Relaxed structures: R-3c Fe2O3(0001) on R-3m Bi2Te3(0001)

3 cells of Fe2O3(0001) on 4 of Bi2Te3(0001), with [01-10] along [1-210]; the film is strained by +1.6% and +1.6% in the plane and −1.0% along its normal. The learned potential PET-MAD placed the film on the substrate, for up to three pairs of terminations. DFT then relaxed up to 6 Å on each side of the interface, with the rest of the substrate held and the rest of the film rigid, and the same atoms of each slab alone.

The interface (24 Bi, 60 Fe, 90 O and 36 Te atoms), relaxed in r2SCAN+rVV10:
210
Lattice="8.7864 0 0 -4.3932 7.6092 0 0 0 67.2" pbc="T T F"
Te 0.007 0.005 7.647
Te 4.4 0.005 7.647
Te -2.189 3.81 7.647
Te 2.204 3.81 7.647
Bi 2.203 1.273 9.354
Bi 6.597 1.273 9.354
Bi 0.007 5.078 9.354
Bi 4.4 5.078 9.354
Te 0.003 2.54 11.418
Te 4.397 2.54 11.418
Te -2.193 6.345 11.418
Te 2.2 6.345 11.418
Bi 0 0 13.454
Bi 4.393 0 13.454
Bi -2.197 3.805 13.454
Bi 2.197 3.805 13.454
Te 2.197 1.268 15.173
Te 6.59 1.268 15.173
Te 0 5.073 15.173
Te 4.393 5.073 15.173
Te 0 2.536 18.186
Te 4.393 2.536 18.186
Te -2.197 6.341 18.186
Te 2.197 6.341 18.186
Bi 0 0 19.905
Bi 4.393 0 19.905
Bi -2.197 3.805 19.905
Bi 2.197 3.805 19.905
Te 2.197 1.268 21.943
Te 6.59 1.268 21.943
Te 0 5.073 21.943
Te 4.393 5.073 21.943
Bi 0 2.536 23.981
Bi 4.393 2.536 23.981
Bi -2.197 6.341 23.981
Bi 2.197 6.341 23.981
Te 0 0 25.7
Te 4.393 0 25.7
Te -2.197 3.805 25.7
Te 2.197 3.805 25.7
Te 2.197 1.268 28.713
Te 6.59 1.268 28.713
Te 0 5.073 28.713
Te 4.393 5.073 28.713
Bi 0 2.536 30.432
Bi 4.393 2.536 30.432
Bi -2.197 6.341 30.432
Bi 2.197 6.341 30.432
Te 4.391 0.009 32.47
Te 8.772 0.009 32.474
Te 6.577 3.814 32.491
Te 2.189 3.852 32.495
Bi 2.19 1.285 34.515
Bi 6.567 1.382 34.532
Bi -0.029 5.057 34.538
Bi 4.427 5.073 34.547
Te 2.184 6.362 36.143
Te 0.004 2.549 36.277
Te 4.36 2.562 36.285
Te -2.201 6.423 36.307
Fe 2.125 0.888 38.747
Fe 2.126 5.994 38.832
O 2.18 2.629 39.238
O 3.609 0.006 39.264
O 0.59 0.098 39.263
O 6.583 0.119 39.324
O -0.753 2.505 39.291
O 4.953 2.608 39.294
O 3.601 5.06 39.288
O -2.214 5.249 39.262
O 0.588 5.165 39.284
Fe 6.526 3.466 39.597
Fe 5.049 0.901 40.132
Fe 0.689 3.448 40.108
Fe 5.04 6.002 40.114
Fe 3.561 3.427 40.531
Fe -0.806 6.023 40.535
Fe 8.016 0.903 40.55
O 3.702 1.711 41.528
O 6.447 1.744 41.479
O 0.653 1.888 41.528
O -0.767 4.24 41.451
O 2.013 4.215 41.517
O 5.083 4.363 41.456
O -2.367 6.762 41.523
O 3.718 6.774 41.529
O 0.644 6.965 41.529
Fe 2.129 0.914 42.326
Fe 2.125 5.986 42.336
Fe 6.519 3.454 42.421
Fe 5.04 0.906 42.973
Fe 0.681 3.438 42.967
Fe 5.056 6.011 42.968
O 3.438 0.146 43.78
O 0.805 0.165 43.779
O 2.137 2.435 43.78
O -0.955 2.682 43.78
O 5.198 2.702 43.779
O -2.256 4.972 43.78
O 0.805 5.238 43.779
O 3.438 5.218 43.78
O 2.137 7.508 43.78
Fe 7.984 0.915 44.593
Fe 3.591 3.451 44.593
Fe -0.803 5.988 44.593
Fe 2.127 0.915 45.233
Fe 6.52 3.451 45.233
Fe 2.127 5.988 45.233
O 0.52 1.664 46.047
O 6.672 1.685 46.046
O 3.58 1.931 46.046
O 2.279 4.222 46.046
O 4.913 4.201 46.047
O -0.814 4.468 46.046
O 0.52 6.737 46.047
O -2.114 6.758 46.046
O 3.58 7.004 46.046
Fe 5.056 0.915 46.846
Fe 0.663 3.451 46.846
Fe 5.056 5.988 46.846
Fe 7.985 0.916 47.5
Fe 3.592 3.452 47.5
Fe -0.802 5.988 47.5
O 6.367 0.146 48.3
O 3.733 0.165 48.299
O 5.066 2.435 48.3
O -0.66 2.702 48.299
O 1.974 2.682 48.3
O 0.673 4.972 48.3
O -2.419 5.218 48.3
O 3.733 5.238 48.299
O -3.72 7.508 48.3
Fe 2.126 0.915 49.113
Fe 6.519 3.451 49.113
Fe 2.126 5.988 49.113
Fe 5.055 0.915 49.753
Fe 0.662 3.451 49.753
Fe 5.055 5.988 49.753
O 0.815 1.685 50.566
O 3.449 1.664 50.567
O 6.508 1.931 50.566
O -0.944 4.201 50.567
O 5.208 4.222 50.566
O 2.115 4.468 50.566
O 3.449 6.737 50.567
O 0.815 6.758 50.566
O -2.278 7.004 50.566
Fe 7.985 0.915 51.366
Fe 3.591 3.451 51.366
Fe -0.802 5.988 51.366
Fe 2.127 0.916 52.02
Fe 6.52 3.452 52.02
Fe 2.127 5.988 52.02
O 0.51 0.146 52.82
O 6.662 0.165 52.819
O -0.791 2.435 52.821
O 2.269 2.702 52.819
O 4.903 2.682 52.82
O 3.602 4.972 52.821
O -2.124 5.238 52.819
O 0.51 5.218 52.82
O -0.791 7.508 52.821
Fe 5.055 0.915 53.634
Fe 0.662 3.451 53.634
Fe 5.055 5.988 53.634
Fe 7.984 0.915 54.273
Fe 3.591 3.451 54.273
Fe -0.802 5.988 54.273
O 3.743 1.685 55.086
O 6.378 1.664 55.087
O 0.651 1.931 55.086
O -0.65 4.222 55.086
O 1.984 4.201 55.087
O 5.044 4.468 55.086
O -2.409 6.737 55.087
O 3.743 6.758 55.086
O 0.651 7.004 55.086
Fe 2.127 0.914 55.892
Fe 6.52 3.451 55.892
Fe 2.127 5.987 55.892
Fe 5.056 0.915 56.464
Fe 0.662 3.451 56.464
Fe 5.056 5.988 56.464
O 0.772 0.137 57.304
O 3.481 0.13 57.307
O 2.13 2.479 57.307
O -0.912 2.666 57.307
O 5.165 2.674 57.304
O -2.263 5.016 57.307
O 0.771 5.21 57.304
O 3.481 5.202 57.307
O 2.13 7.552 57.307
Fe 7.984 0.915 58.292
Fe 3.591 3.451 58.292
Fe -0.802 5.988 58.292
Fe 2.127 0.916 58.659
Fe 6.52 3.453 58.659
Fe 2.126 5.989 58.659
O 0.599 1.67 59.511
O 6.629 1.753 59.508
O 3.544 1.86 59.508
O 4.992 4.206 59.511
O 2.236 4.289 59.508
O -0.849 4.396 59.508
O 0.599 6.743 59.511
O -2.157 6.826 59.508
O 3.544 6.933 59.508
Fe 5.056 0.915 59.607
Fe 0.663 3.451 59.607
Fe 5.056 5.987 59.607

The strained slab of R-3c Fe2O3(0001) alone (60 Fe and 90 O atoms), relaxed in r2SCAN+rVV10:
150
Lattice="8.7864 0 0 -4.3932 7.6092 0 0 0 33.6" pbc="T T F"
Fe 2.124 0.934 6.475
Fe 6.517 3.47 6.474
Fe 2.124 6.007 6.472
O 0.552 0.098 6.646
O 6.579 0.176 6.645
O -0.76 2.527 6.646
O 4.945 2.635 6.646
O 2.186 2.713 6.645
O 3.633 5.064 6.646
O -2.208 5.249 6.645
O 0.552 5.171 6.646
O -0.76 7.6 6.646
Fe 5.053 0.934 7.496
Fe 0.659 3.47 7.496
Fe 5.053 6.007 7.496
Fe 7.981 0.934 7.927
Fe 3.588 3.47 7.927
Fe -0.805 6.007 7.927
O 3.684 1.724 8.879
O 6.421 1.723 8.879
O 0.659 1.891 8.879
O -0.709 4.261 8.879
O 2.028 4.26 8.879
O 5.052 4.427 8.879
O -2.365 6.796 8.879
O 3.684 6.797 8.879
O 0.658 6.963 8.879
Fe 2.123 0.934 9.729
Fe 6.517 3.471 9.729
Fe 2.123 6.007 9.728
Fe 5.052 0.934 10.34
Fe 0.659 3.47 10.34
Fe 5.052 6.007 10.34
O 0.801 0.184 11.147
O 3.435 0.164 11.147
O 2.134 2.454 11.148
O -0.958 2.701 11.147
O 5.194 2.721 11.147
O -2.259 4.99 11.148
O 3.435 5.237 11.147
O 0.801 5.257 11.147
O 2.134 7.527 11.148
Fe 7.98 0.934 11.961
Fe 3.587 3.47 11.961
Fe -0.806 6.007 11.961
Fe 2.123 0.933 12.6
Fe 6.516 3.47 12.6
Fe 2.123 6.006 12.6
O 0.516 1.683 13.415
O 6.669 1.704 13.414
O 3.576 1.95 13.413
O 2.275 4.24 13.414
O 4.91 4.22 13.415
O -0.817 4.486 13.413
O -2.118 6.777 13.414
O 0.516 6.756 13.415
O 3.576 7.023 13.413
Fe 5.052 0.933 14.214
Fe 0.659 3.47 14.214
Fe 5.052 6.006 14.214
Fe 7.981 0.934 14.868
Fe 3.588 3.471 14.868
Fe -0.805 6.007 14.868
O 3.73 0.184 15.667
O 6.364 0.164 15.668
O 5.063 2.454 15.668
O -0.663 2.721 15.667
O 1.97 2.701 15.668
O 0.669 4.99 15.668
O -2.423 5.237 15.668
O 3.73 5.257 15.667
O -3.724 7.527 15.668
Fe 2.123 0.934 16.481
Fe 6.516 3.47 16.481
Fe 2.122 6.007 16.481
Fe 5.052 0.933 17.12
Fe 0.659 3.47 17.12
Fe 5.052 6.006 17.12
O 0.811 1.704 17.934
O 3.445 1.683 17.935
O 6.505 1.95 17.933
O -0.948 4.22 17.935
O 5.204 4.24 17.934
O 2.112 4.486 17.933
O 0.811 6.777 17.934
O 3.445 6.756 17.935
O -2.282 7.023 17.933
Fe 7.981 0.933 18.734
Fe 3.588 3.47 18.734
Fe -0.805 6.006 18.734
Fe 2.124 0.934 19.388
Fe 6.517 3.471 19.388
Fe 2.124 6.007 19.388
O 0.506 0.164 20.188
O 6.659 0.184 20.187
O -0.795 2.454 20.188
O 2.265 2.721 20.187
O 4.899 2.701 20.188
O 3.598 4.99 20.188
O 0.506 5.237 20.188
O -2.128 5.257 20.187
O -0.795 7.527 20.188
Fe 5.051 0.934 21.001
Fe 0.658 3.47 21.001
Fe 5.051 6.007 21.001
Fe 7.981 0.933 21.64
Fe 3.587 3.47 21.64
Fe -0.806 6.006 21.64
O 3.74 1.704 22.454
O 6.374 1.683 22.455
O 0.647 1.95 22.454
O -0.653 4.24 22.454
O 1.981 4.22 22.455
O 5.04 4.486 22.454
O -2.412 6.756 22.455
O 3.74 6.777 22.454
O 0.647 7.023 22.454
Fe 2.123 0.933 23.259
Fe 6.516 3.469 23.259
Fe 2.123 6.006 23.259
Fe 5.052 0.934 23.831
Fe 0.659 3.47 23.831
Fe 5.052 6.007 23.831
O 3.477 0.148 24.675
O 0.768 0.156 24.672
O 2.127 2.498 24.674
O -0.916 2.685 24.675
O 5.161 2.692 24.672
O -2.267 5.035 24.674
O 0.768 5.229 24.672
O 3.477 5.221 24.675
O 2.126 7.571 24.674
Fe 7.981 0.933 25.659
Fe 3.587 3.47 25.659
Fe -0.806 6.006 25.659
Fe 2.123 0.935 26.027
Fe 6.516 3.471 26.027
Fe 2.123 6.008 26.027
O 0.596 1.689 26.878
O 6.625 1.772 26.875
O 3.541 1.878 26.876
O 4.989 4.225 26.878
O 2.232 4.308 26.875
O -0.853 4.415 26.876
O -2.161 6.844 26.875
O 0.596 6.762 26.878
O 3.541 6.951 26.876
Fe 5.052 0.933 26.975
Fe 0.659 3.47 26.975
Fe 5.052 6.006 26.975
